Relaxed structures from a DFT study of Os on W's site at the 1/2⟨111⟩ edge dislocation in W (Im-3m)

They can include metastable forms and reference structures, such as a clean host or a free molecule. Learned potentials proposed many of the starting structures, and made any amorphous part.

The defect in the dipole's cell (OsW608), relaxed in PBEsol with the first 428 atoms held:
609
Lattice="39.8148 0 0 0.4843 31.2347 -2.5757 0 0 7.7272" pbc="T T T"
W 0.711 15.689 -1.291
W 3.355 15.82 -1.294
W 16.659 15.759 -1.286
W 6.01 15.929 -1.294
W 14.012 15.882 -1.284
W 8.679 15.984 -1.291
W 11.351 15.967 -1.287
W 0.592 20.234 -1.29
W 3.272 20.339 -1.292
W 16.762 20.297 -1.286
W 5.967 20.417 -1.292
W 11.377 20.444 -1.288
W 14.076 20.389 -1.286
W 8.672 20.455 -1.29
W 0.388 24.712 -1.285
W 3.152 24.807 -1.289
W 16.925 24.777 -1.291
W 5.909 24.88 -1.291
W 8.663 24.918 -1.29
W 11.415 24.911 -1.289
W 14.168 24.861 -1.289
W 37.164 28.962 -1.287
W 40.011 29.091 -1.287
W 3.028 29.21 -1.289
W 17.08 29.177 -1.29
W 5.849 29.31 -1.29
W 14.257 29.289 -1.29
W 8.653 29.368 -1.291
W 11.45 29.361 -1.29
W 5.374 9.097 -0.057
W 7.901 9.272 -0.063
W 0.574 0.068 -0.001
W 17.627 0.074 -0.002
W 3.426 0.197 -0.001
W 14.772 0.211 -0.003
W 6.273 0.311 -0.003
W 11.928 0.324 0
W 9.102 0.365 -0.002
W 26.237 4.12 -0.001
W 29.012 4.095 0
W 31.789 4.123 0.001
W 23.455 4.192 0
W 34.573 4.195 0
W 20.657 4.295 0.002
W 37.372 4.295 -0.003
W 0.37 4.408 -0.006
W 17.84 4.415 0.005
W 3.21 4.536 -0.01
W 14.991 4.553 0.006
W 6.105 4.687 -0.01
W 12.079 4.715 -0.001
W 9.093 4.819 0
W 23.569 8.638 -0.002
W 26.292 8.576 -0.002
W 29.019 8.553 -0.001
W 31.748 8.574 0.001
W 34.474 8.634 0.002
W 20.855 8.729 0.001
W 37.193 8.722 -0.002
W 18.154 8.838 0.008
W 39.901 8.827 -0.008
W 2.76 8.949 -0.023
W 15.489 8.968 0.026
W 10.375 9.293 0.041
W 37.052 13.234 0.002
W 21.007 13.252 -0.003
W 18.364 13.384 -0.001
W 39.701 13.363 0
W 2.523 13.502 -0.004
W 15.731 13.528 0.002
W 5.157 13.643 -0.005
W 7.801 13.742 -0.004
W 13.098 13.666 0.002
W 10.452 13.753 0
W 39.592 17.923 -0.003
W 2.43 18.047 -0.005
W 5.097 18.148 -0.005
W 15.82 18.071 0.002
W 7.779 18.21 -0.003
W 10.468 18.217 0
W 13.151 18.166 0.002
W 39.41 22.452 0.003
W 2.308 22.552 -0.002
W 5.031 22.632 -0.004
W 15.933 22.578 -0.001
W 7.758 22.681 -0.003
W 10.486 22.687 -0.001
W 13.212 22.651 0
W 39.164 26.873 0.003
W 2.158 26.983 0
W 16.072 27.02 -0.002
W 4.952 27.076 -0.002
W 7.733 27.134 -0.003
W 10.508 27.145 -0.002
W 13.285 27.104 -0.001
W 21.919 31.124 0
W 36.119 31.087 -0.002
W 38.972 31.217 -0.001
W 12.895 9.13 0.063
W 7.845 6.914 1.249
W 25.276 1.925 1.288
W 28.078 1.872 1.288
W 30.875 1.887 1.288
W 22.458 2.027 1.288
W 33.685 1.962 1.288
W 36.509 2.071 1.286
W 19.623 2.152 1.289
W 39.346 2.193 1.285
W 2.385 2.325 1.284
W 16.77 2.29 1.288
W 13.895 2.44 1.286
W 5.261 2.468 1.286
W 8.141 2.579 1.282
W 11.014 2.568 1.288
W 28.098 6.325 1.287
W 30.85 6.332 1.288
W 22.591 6.436 1.289
W 25.346 6.362 1.287
W 33.605 6.383 1.288
W 19.829 6.534 1.292
W 36.365 6.465 1.286
W 17.058 6.646 1.3
W 39.13 6.564 1.281
W 2.091 6.674 1.271
W 4.908 6.789 1.259
W 14.248 6.765 1.31
W 11.331 6.902 1.325
W 25.418 10.831 1.284
W 28.12 10.79 1.286
W 30.826 10.796 1.288
W 33.528 10.847 1.29
W 22.728 10.913 1.284
W 36.219 10.936 1.29
W 20.054 11.022 1.287
W 38.894 11.047 1.287
W 17.401 11.149 1.293
W 1.731 11.175 1.279
W 4.355 11.326 1.27
W 14.775 11.3 1.302
W 6.958 11.479 1.267
W 9.565 11.543 1.288
W 12.173 11.461 1.306
W 38.766 15.598 1.287
W 1.592 15.734 1.284
W 17.539 15.714 1.289
W 14.896 15.844 1.292
W 4.239 15.86 1.281
W 12.24 15.945 1.29
W 6.899 15.955 1.283
W 9.57 15.986 1.287
W 1.483 20.271 1.284
W 4.169 20.369 1.283
W 6.868 20.435 1.285
W 12.278 20.431 1.289
W 14.973 20.361 1.29
W 9.574 20.457 1.287
W 1.309 24.746 1.289
W 4.072 24.835 1.286
W 15.086 24.836 1.286
W 6.828 24.898 1.285
W 9.58 24.921 1.286
W 12.332 24.899 1.287
W 38.115 29.006 1.289
W 1.141 29.131 1.288
W 18.025 29.135 1.285
W 3.97 29.246 1.286
W 6.786 29.336 1.285
W 12.383 29.343 1.285
W 15.196 29.255 1.286
W 9.586 29.374 1.285
W 3.644 8.994 2.544
W 6.228 9.16 2.504
W 8.746 9.3 2.54
W 18.579 0.028 2.575
W 1.525 0.112 2.575
W 4.377 0.238 2.574
W 15.724 0.166 2.573
W 7.218 0.338 2.571
W 12.874 0.291 2.574
W 10.042 0.362 2.574
W 27.163 4.106 2.575
W 29.937 4.099 2.576
W 32.716 4.143 2.576
W 24.384 4.164 2.575
W 35.505 4.226 2.575
W 21.591 4.258 2.577
W 38.308 4.331 2.572
W 1.313 4.449 2.568
W 18.781 4.373 2.579
W 15.946 4.505 2.583
W 4.167 4.583 2.566
W 7.089 4.737 2.574
W 13.058 4.661 2.581
W 10.076 4.81 2.566
W 24.476 8.614 2.573
W 27.2 8.563 2.574
W 29.928 8.555 2.576
W 32.656 8.59 2.577
W 21.758 8.696 2.575
W 35.381 8.661 2.577
W 19.052 8.8 2.581
W 38.098 8.755 2.572
W 0.982 8.865 2.564
W 16.375 8.921 2.593
W 13.754 9.07 2.625
W 11.222 9.255 2.642
W 35.28 13.158 2.579
W 19.244 13.339 2.574
W 37.936 13.276 2.577
W 0.766 13.408 2.574
W 16.608 13.479 2.577
W 3.401 13.55 2.571
W 13.976 13.623 2.578
W 6.037 13.683 2.571
W 11.336 13.732 2.577
W 8.685 13.758 2.573
W 0.66 17.966 2.572
W 16.705 18.033 2.577
W 3.317 18.084 2.57
W 14.043 18.138 2.578
W 5.99 18.174 2.571
W 8.675 18.219 2.573
W 11.364 18.205 2.576
W 0.498 22.487 2.577
W 16.838 22.548 2.574
W 3.215 22.581 2.572
W 14.12 22.63 2.576
W 5.939 22.653 2.572
W 8.667 22.688 2.573
W 11.395 22.68 2.575
W 40.102 26.911 2.577
W 3.09 27.016 2.574
W 17.005 26.986 2.572
W 5.88 27.1 2.573
W 8.658 27.144 2.573
W 11.433 27.137 2.574
W 14.212 27.08 2.574
W 34.218 31.004 2.575
W 37.07 31.13 2.574
W 20.015 31.216 2.575
W 3.022 6.712 3.841
W 5.87 6.835 3.829
W 5.223 11.382 3.842
W 7.826 11.514 3.846
W 26.212 1.9 3.864
W 29.01 1.869 3.864
W 31.81 1.906 3.864
W 23.399 1.989 3.863
W 34.625 1.996 3.863
W 20.57 2.109 3.864
W 37.454 2.111 3.861
W 0.48 2.236 3.86
W 17.724 2.243 3.864
W 3.342 2.372 3.86
W 14.856 2.39 3.862
W 6.223 2.512 3.862
W 11.973 2.532 3.86
W 9.099 2.584 3.859
W 26.263 6.345 3.862
W 29.015 6.322 3.863
W 31.768 6.345 3.864
W 23.51 6.408 3.863
W 34.524 6.407 3.863
W 20.75 6.499 3.866
W 37.286 6.497 3.86
W 0.238 6.599 3.854
W 17.984 6.607 3.872
W 15.193 6.724 3.884
W 8.96 6.919 3.85
W 12.319 6.864 3.899
W 26.318 10.813 3.861
W 29.022 10.786 3.862
W 31.728 10.808 3.864
W 23.624 10.882 3.859
W 34.427 10.874 3.866
W 20.943 10.983 3.861
W 37.113 10.971 3.865
W 18.283 11.105 3.866
W 39.78 11.088 3.86
W 2.609 11.222 3.852
W 15.648 11.246 3.874
W 13.041 11.413 3.883
W 10.437 11.53 3.874
W 39.646 15.643 3.862
W 18.419 15.668 3.863
W 2.473 15.778 3.858
W 15.778 15.802 3.867
W 5.124 15.897 3.857
W 13.127 15.916 3.867
W 7.788 15.974 3.86
W 10.46 15.981 3.864
W 39.518 20.195 3.863
W 2.377 20.306 3.859
W 15.868 20.331 3.865
W 5.068 20.395 3.859
W 7.77 20.447 3.861
W 13.178 20.412 3.865
W 10.476 20.453 3.863
W 39.28 24.678 3.868
W 2.231 24.778 3.863
W 16.005 24.808 3.861
W 4.99 24.859 3.861
W 7.746 24.911 3.861
W 10.498 24.919 3.862
W 13.25 24.882 3.862
W 39.063 29.049 3.864
W 18.971 29.092 3.86
W 2.086 29.171 3.863
W 16.137 29.217 3.861
W 4.91 29.28 3.861
W 13.319 29.319 3.861
W 7.72 29.356 3.861
W 10.518 29.371 3.861
W 16.676 0.12 5.149
W 5.325 0.277 5.149
W 13.822 0.253 5.149
W 8.161 0.356 5.148
W 36.438 4.259 5.149
W 39.246 4.369 5.146
W 2.259 4.491 5.142
W 5.133 4.634 5.141
W 11.078 4.768 5.137
W 25.384 8.593 5.149
W 39.001 8.79 5.146
W 1.873 8.905 5.135
W 4.513 9.043 5.108
W 7.064 9.223 5.073
W 20.125 13.295 5.148
W 1.645 13.455 5.149
W 4.278 13.598 5.146
W 6.918 13.717 5.147
W 38.711 17.879 5.149
W 1.544 18.008 5.147
W 4.206 18.118 5.146
W 6.884 18.195 5.147
W 4.122 22.608 5.147
W 6.848 22.669 5.148
W 17.939 26.949 5.147
W 6.806 27.119 5.148
W 9.583 27.148 5.149
W 15.141 27.052 5.149
W 39.438 0.025 5.15
W 2.475 0.155 5.151
W 10.984 0.347 5.151
W 25.311 4.14 5.151
W 28.088 4.098 5.151
W 30.863 4.108 5.152
W 22.524 4.224 5.152
W 33.644 4.167 5.151
W 19.72 4.334 5.154
W 16.896 4.459 5.158
W 14.028 4.606 5.156
W 8.095 4.783 5.159
W 28.11 8.556 5.15
W 30.838 8.562 5.152
W 33.565 8.611 5.153
W 22.663 8.666 5.15
W 36.287 8.69 5.151
W 19.952 8.763 5.154
W 17.263 8.878 5.163
W 14.616 9.017 5.187
W 12.057 9.2 5.225
W 9.556 9.3 5.156
W 36.167 13.195 5.154
W 38.819 13.319 5.152
W 17.486 13.431 5.151
W 14.854 13.577 5.154
W 12.218 13.703 5.154
W 9.568 13.762 5.15
W 17.589 17.992 5.153
W 14.932 18.106 5.154
W 9.572 18.221 5.15
W 12.259 18.189 5.153
W 1.403 22.52 5.151
W 15.027 22.606 5.151
W 9.577 22.69 5.15
W 12.304 22.668 5.151
W 38.225 26.834 5.155
W 1.223 26.947 5.152
W 4.022 27.047 5.15
W 12.358 27.123 5.15
W 35.168 31.045 5.15
W 20.968 31.17 5.151
W 38.021 31.173 5.15
W 27.145 1.883 6.44
W 29.943 1.875 6.44
W 32.746 1.932 6.439
W 24.338 1.955 6.439
W 35.567 2.032 6.438
W 21.515 2.067 6.44
W 18.675 2.197 6.44
W 38.399 2.151 6.436
W 1.431 2.28 6.436
W 15.814 2.339 6.439
W 4.301 2.42 6.437
W 12.933 2.49 6.436
W 7.182 2.55 6.436
W 10.057 2.582 6.439
W 27.181 6.332 6.438
W 29.933 6.325 6.439
W 24.428 6.383 6.439
W 32.686 6.362 6.44
W 35.444 6.435 6.438
W 21.671 6.467 6.441
W 38.208 6.53 6.435
W 1.163 6.636 6.426
W 18.907 6.569 6.446
W 3.961 6.749 6.413
W 6.849 6.882 6.393
W 27.219 10.799 6.437
W 29.924 10.788 6.439
W 32.629 10.825 6.441
W 21.835 10.947 6.436
W 24.52 10.855 6.435
W 35.324 10.903 6.442
W 38.005 11.008 6.439
W 0.849 11.131 6.433
W 19.167 11.063 6.44
W 16.523 11.196 6.447
W 3.483 11.273 6.424
W 6.089 11.435 6.417
W 8.694 11.537 6.429
W 37.886 15.553 6.44
W 16.128 6.685 6.456
W 13.293 6.811 6.466
W 10.273 6.922 6.451
W 13.906 11.357 6.457
W 11.304 11.501 6.455
W 27.28 19.738 -1.301
W 29.886 19.718 -1.279
W 32.487 19.831 -1.268
W 24.678 19.876 -1.313
W 22.065 20.044 -1.299
W 35.101 19.98 -1.275
W 37.741 20.113 -1.284
W 19.425 20.181 -1.291
W 28.586 24.284 -1.287
W 25.318 24.411 -1.321
W 34.646 24.495 -1.264
W 22.474 24.558 -1.306
W 37.435 24.605 -1.277
W 19.69 24.676 -1.297
W 25.679 28.736 -1.288
W 28.549 28.651 -1.286
W 31.422 28.701 -1.288
W 34.304 28.831 -1.286
W 22.793 28.897 -1.288
W 19.924 29.046 -1.29
W 31.778 24.379 -1.245
W 26.512 22.026 -0.099
W 29.025 13.024 0
W 23.665 13.137 -0.005
W 26.338 13.053 -0.004
W 31.713 13.05 0.002
W 34.389 13.128 0.003
W 26.369 17.526 0
W 29.021 17.488 -0.003
W 31.672 17.539 0.001
W 23.736 17.661 -0.005
W 34.31 17.656 0.004
W 21.106 17.809 -0.002
W 36.947 17.791 0.001
W 18.47 17.948 0.001
W 28.99 21.936 0.03
W 23.966 22.218 -0.045
W 34.063 22.209 0.039
W 36.715 22.338 0.014
W 21.326 22.365 -0.015
W 18.644 22.482 -0.005
W 27.562 26.433 0.007
W 30.54 26.472 -0.003
W 24.591 26.62 -0.005
W 33.483 26.622 0.01
W 21.71 26.782 -0.007
W 36.343 26.753 0.009
W 18.879 26.911 -0.004
W 27.613 30.889 0
W 30.435 30.887 0.003
W 24.779 30.982 -0.001
W 33.272 30.97 0.001
W 31.493 22.042 0.078
W 25.468 15.324 1.283
W 28.136 15.257 1.286
W 30.807 15.276 1.289
W 22.816 15.439 1.283
W 33.471 15.353 1.292
W 36.121 15.469 1.29
W 20.176 15.574 1.285
W 28.147 19.706 1.28
W 30.752 19.746 1.31
W 25.546 19.821 1.262
W 33.356 19.877 1.309
W 22.94 19.991 1.273
W 35.978 20.026 1.297
W 20.309 20.138 1.283
W 38.627 20.155 1.289
W 17.652 20.261 1.288
W 29.773 24.307 1.323
W 26.309 24.353 1.25
W 32.752 24.42 1.318
W 23.416 24.516 1.267
W 35.581 24.531 1.308
W 20.616 24.638 1.276
W 38.359 24.641 1.296
W 17.847 24.746 1.283
W 29.504 28.648 1.293
W 26.638 28.691 1.287
W 32.382 28.74 1.287
W 23.756 28.841 1.289
W 35.261 28.876 1.29
W 20.878 28.999 1.286
W 27.347 21.962 2.505
W 24.83 22.16 2.518
W 27.233 13.038 2.572
W 29.922 13.025 2.577
W 24.554 13.104 2.571
W 32.606 13.073 2.578
W 21.891 13.21 2.571
W 27.258 17.509 2.574
W 29.911 17.483 2.573
W 24.616 17.616 2.575
W 32.554 17.573 2.58
W 35.189 17.7 2.579
W 21.985 17.761 2.572
W 37.827 17.836 2.575
W 19.35 17.904 2.576
W 32.336 22.107 2.644
W 22.215 22.32 2.552
W 34.94 22.254 2.603
W 19.542 22.445 2.569
W 37.608 22.376 2.586
W 28.545 26.404 2.581
W 31.539 26.525 2.581
W 25.574 26.551 2.576
W 22.662 26.733 2.568
W 34.443 26.668 2.586
W 37.287 26.794 2.582
W 19.818 26.871 2.57
W 25.727 30.943 2.574
W 28.554 30.876 2.577
W 31.378 30.907 2.578
W 22.877 31.072 2.576
W 29.814 21.951 2.656
W 26.413 19.774 3.846
W 23.812 19.939 3.846
W 24.361 24.472 3.837
W 21.543 24.599 3.848
W 26.356 15.295 3.86
W 29.026 15.257 3.863
W 31.698 15.293 3.867
W 23.699 15.397 3.857
W 34.355 15.389 3.868
W 21.056 15.528 3.86
W 37.003 15.511 3.865
W 29.017 19.696 3.861
W 31.621 19.785 3.891
W 34.227 19.931 3.88
W 21.189 20.092 3.855
W 36.859 20.07 3.871
W 18.541 20.222 3.863
W 27.329 24.278 3.863
W 30.821 24.345 3.907
W 33.707 24.461 3.891
W 36.51 24.568 3.879
W 18.769 24.712 3.857
W 27.594 28.662 3.862
W 30.463 28.667 3.867
W 24.717 28.786 3.864
W 33.344 28.785 3.865
W 21.834 28.949 3.862
W 36.216 28.921 3.866
W 28.129 13.026 5.15
W 25.445 13.076 5.147
W 22.775 13.171 5.147
W 25.495 17.573 5.149
W 22.861 17.71 5.147
Os 28.167 21.88 5.132
W 25.679 22.106 5.075
W 23.095 22.273 5.119
W 20.438 22.407 5.141
W 17.741 22.516 5.148
W 29.539 26.423 5.145
W 23.623 26.68 5.145
W 20.762 26.827 5.145
W 26.672 30.912 5.149
W 30.818 13.035 5.153
W 33.499 13.097 5.154
W 28.14 17.49 5.15
W 30.79 17.51 5.153
W 33.433 17.612 5.155
W 36.068 17.747 5.154
W 20.23 17.858 5.151
W 30.634 22.013 5.229
W 33.189 22.164 5.203
W 35.822 22.298 5.171
W 38.507 22.414 5.158
W 26.564 26.483 5.159
W 32.516 26.574 5.165
W 35.395 26.711 5.162
W 29.494 30.877 5.153
W 32.324 30.935 5.153
W 23.829 31.026 5.152
W 27.245 15.273 6.436
W 29.917 15.261 6.44
W 32.584 15.321 6.444
W 24.581 15.355 6.433
W 35.239 15.428 6.443
W 21.935 15.483 6.435
W 19.297 15.62 6.438
